Relaxed surfaces of Rb2Pb2O3 (I213)

Miller indices refer to the conventional cell with roughly a = 8.7 Å. A slab's termination, or an adsorbate's site, needn't be the most stable one. Unless it was free, the lattice is the bulk crystal's, which may come from another functional.

A (100) slab (18 O, 12 Pb and 12 Rb atoms), relaxed in r2SCAN with the first 14 atoms held:
42
Lattice="8.7666 0 0 0 8.7666 0 0 0 27.1894" pbc="T T F"
O 0 6.575 12.333
O 2.384 0 12.526
Pb 2.169 2.169 12.504
Pb 6.597 2.214 12.504
O 6.382 4.383 12.526
Pb 2.169 6.597 12.548
Pb 6.597 6.553 12.548
O 0 2.192 12.719
Rb 8.628 4.522 14.579
Rb 0.138 8.628 14.579
O 2.192 6.382 14.718
O 6.575 6.768 14.718
Rb 4.522 4.522 14.856
Rb 4.245 8.628 14.856
Pb 5.239 4.978 6.819
Pb 3.528 8.172 6.819
O 4.383 2.192 7.85
O 4.383 6.575 8.012
Pb 6.552 2.093 8.167
Pb 2.214 2.29 8.167
O 2.214 0.09 8.305
O 6.553 4.294 8.305
Rb 4.25 0.068 10.272
O 6.559 1.917 10.343
O 2.208 2.466 10.343
Rb 4.517 4.316 10.272
Rb 0.206 0.107 10.385
Rb 8.56 4.276 10.385
O 4.383 2.192 16.668
Pb 2.177 2.171 16.777
Pb 6.59 2.213 16.777
Pb 2.214 6.578 16.892
Pb 6.553 6.572 16.892
O 6.796 4.426 16.96
O 1.97 8.724 16.96
O 4.383 6.575 17.202
Rb 4.285 0.366 18.847
Rb 4.482 4.017 18.847
O 6.7 1.953 18.875
O 2.067 2.43 18.875
Rb 0.175 0.379 19.123
Rb 8.591 4.004 19.123

A (100) slab (18 O, 12 Pb and 12 Rb atoms), relaxed in r2SCAN:
42
Lattice="8.7666 0 0 0 8.7666 0 0 0 29.0499" pbc="T T F"
Rb 0.39 0.001 8.078
O 1.684 2.263 8.051
Rb 8.687 4.194 8.169
O 0.03 6.47 9.911
Pb 2.189 2.128 10.03
Pb 6.637 6.496 10.195
Pb 2.235 6.558 10.182
O 2.266 8.699 10.229
O 6.498 4.296 10.328
O 8.618 2.094 10.474
Pb 6.551 2.214 10.499
Rb 0.21 8.577 12.225
Rb 8.744 4.53 12.258
O 2.224 6.348 12.377
O 6.6 6.798 12.356
Rb 4.473 4.551 12.494
Rb 4.203 8.613 12.451
O 4.406 2.206 14.296
O 2.046 0 14.525
Pb 2.235 2.168 14.508
Pb 6.564 2.221 14.529
O 6.807 4.383 14.525
Pb 6.564 6.546 14.521
Pb 2.235 6.598 14.542
O 4.406 6.561 14.754
Rb 4.203 0.153 16.599
Rb 4.473 4.216 16.556
O 6.6 1.969 16.693
O 2.224 2.419 16.673
Rb 0.21 0.189 16.825
Rb 8.744 4.237 16.792
Pb 6.551 6.552 18.551
O 8.618 6.673 18.576
O 6.498 4.47 18.722
O 2.266 0.067 18.821
Pb 2.235 2.208 18.868
Pb 6.637 2.27 18.855
Pb 2.189 6.639 19.02
O 0.03 2.297 19.139
Rb 8.687 4.572 20.881
Rb 0.39 -0.001 20.972
O 1.684 6.504 20.999

A (310) slab (24 O, 16 Pb and 16 Rb atoms), relaxed in r2SCAN with the first 21 atoms held:
56
Lattice="8.7666 0 0 -4.3833 13.8612 0 0 0 26.9015" pbc="T T F"
O -1.999 11.782 11.503
O 6.575 4.79 11.686
Pb -2.169 6.917 12.168
Pb 2.169 6.902 12.21
O 0 7.113 12.257
Rb -4.245 13.686 12.283
Rb 4.245 0.088 12.371
O 1.999 2.079 12.889
Rb 4.245 4.071 13.407
Rb 0.138 4.333 13.494
O 4.383 10.906 13.521
Pb -2.214 11.117 13.568
Pb 2.214 11.103 13.61
O 2.192 13.229 14.092
O 2.384 6.238 14.275
O -2.192 13.107 14.458
Pb 2.214 1.372 14.94
Pb 6.553 1.358 14.982
O 4.383 1.569 15.029
Rb 0.138 8.142 15.056
Rb 4.245 8.404 15.143
Pb 0.369 10.226 7.376
Rb 4.743 1.992 7.876
O -0.073 8.263 8.122
Pb -2.239 8.426 8.109
O -1.61 10.575 8.512
Pb 2.753 12.645 8.463
O 6.534 3.63 8.779
O 1.772 10.866 9.009
Rb -0.215 5.626 9.428
Pb -2.108 12.502 9.463
Rb 4.585 5.43 9.574
O 4.466 12.313 9.571
O 6.293 7.713 10.14
O 4.316 2.512 10.616
Pb 6.56 2.812 10.697
Pb 2.176 2.788 10.818
Rb -0.079 9.582 10.788
Rb 4.339 9.861 10.754
O 2.226 4.936 11.291
O 1.92 10.366 15.666
Rb 0.26 12.7 16.248
Pb 6.571 5.395 16.275
Pb 2.218 5.502 16.325
Rb 4.18 12.335 16.299
O 0.066 5.584 16.389
O 6.712 0.72 16.993
O 6.193 7.443 17.041
O 2.627 7.453 17.361
Pb 2.057 9.632 17.716
Rb -0.29 2.662 17.821
O 4.178 9.814 17.799
Rb 4.771 2.502 17.856
O 6.57 4.476 18.156
Pb 4.672 7.82 18.537
Rb -0.542 6.632 18.882

A (301) slab (24 O, 16 Pb and 16 Rb atoms), relaxed in r2SCAN with the first 20 atoms held:
56
Lattice="8.7666 0 0 4.3833 13.8612 0 0 0 27.7696" pbc="T T F"
O 8.767 2.833 12.013
Rb 4.522 9.615 12.021
Pb 6.597 2.744 12.21
Pb 2.169 2.786 12.224
Rb 8.628 9.528 12.283
O 2.384 4.851 12.889
Rb 8.628 0.175 13.494
Pb 10.936 6.917 13.554
Pb 6.597 6.959 13.568
Rb 4.522 0.088 13.757
O 8.767 6.87 13.765
O 2.192 1.896 14.214
O 6.575 2.262 14.336
O 6.382 9.01 14.275
Rb 8.905 4.071 14.793
O 8.767 11.15 14.785
Pb 6.597 11.061 14.982
Pb 10.936 11.103 14.996
Rb 4.245 3.983 15.056
O 11.151 13.168 15.661
Rb 8.596 11.507 7.996
Rb 4.554 11.461 8.26
O 10.866 12.842 8.786
O 6.729 13.32 8.96
Rb 4.602 1.032 9.245
O 4.288 8.512 9.297
Pb 6.51 8.299 9.38
Pb 10.972 8.575 9.478
Rb 8.705 0.984 9.565
O 6.875 10.327 9.952
Rb 4.276 5.79 10.875
O 4.43 12.362 10.935
Pb 6.628 12.384 10.859
Pb 10.993 12.419 10.863
Rb 8.817 5.598 11.126
O 6.397 0.715 11.397
O 6.547 7.392 11.368
O 10.901 7.645 11.375
O 4.344 1.26 16.387
Pb 6.496 1.35 16.373
Pb 2.215 1.45 16.378
Rb 4.494 8.361 16.393
Rb 8.592 8.454 16.399
O 2.082 3.613 16.735
O 10.985 9.993 16.813
O 6.525 10.636 17.083
O 4.013 5.875 17.638
Rb 8.983 12.355 17.767
Rb 4.181 12.315 17.918
O 6.737 7.68 18.291
Pb 2.501 4.695 18.494
O 4.407 8.947 19.134
Pb 10.96 9.547 19.083
Pb 6.513 9.7 19.086
Pb 5.119 6.798 19.409
O 11.007 11.555 19.445

A (110) slab (24 O, 16 Pb and 16 Rb atoms), relaxed in r2SCAN with the first 22 atoms held:
56
Lattice="7.5921 0 0 -2.5307 14.3158 0 0 0 28.2979" pbc="T T F"
Rb -0.08 5.481 12.403
Rb 2.451 12.639 12.403
Rb 2.77 1.789 12.599
Pb 6.288 1.789 12.599
Pb 3.809 5.35 12.568
Pb 1.227 8.947 12.599
Rb 5.301 8.947 12.599
Pb -1.252 12.508 12.568
O 5.173 3.658 12.735
O 0.111 10.816 12.735
O 5.173 0.737 14.149
O 0.111 7.895 14.149
O 2.419 1.711 15.562
O 4.95 8.869 15.562
Pb 3.809 0.036 15.699
Rb 4.982 3.353 15.699
Pb 1.278 3.561 15.73
Pb -1.252 7.194 15.699
Rb -0.08 10.511 15.699
Pb 3.809 10.719 15.73
Rb 7.512 0.113 15.894
Rb 2.451 7.271 15.894
O 2.742 4.312 8.338
Rb 2.466 6.735 9.304
Pb 1.286 3.566 9.541
Pb -1.231 7.109 9.511
O 2.384 12.27 9.51
Pb 1.274 14.245 9.519
Rb 5.027 3.727 9.589
O -0.111 5.32 9.598
Rb 4.957 14.221 9.587
Pb 3.642 10.624 9.685
Rb -0.114 10.767 9.715
O 5.175 0.841 10.908
O 0.112 8.262 10.903
O 4.87 6.514 11.006
O 4.979 11.551 11.027
O -0.177 13.526 10.999
O 2.344 4.303 11.416
O 2.709 4.586 16.932
O -0.103 2.77 17.3
O 2.414 10.172 17.256
O 5.218 11.642 17.269
O 4.969 0.701 17.421
O -0.151 8.07 17.366
Rb 4.97 8.881 18.559
Pb -1.091 12.666 18.584
Rb 2.448 2.018 18.739
O 2.647 7.346 18.708
Pb 6.356 1.74 18.793
Pb 3.732 5.368 18.827
Pb 1.279 8.945 18.771
Rb 2.821 12.555 18.763
O -2.387 14.255 18.843
Rb 0.28 5.354 18.925
O 2.454 4.319 20.002
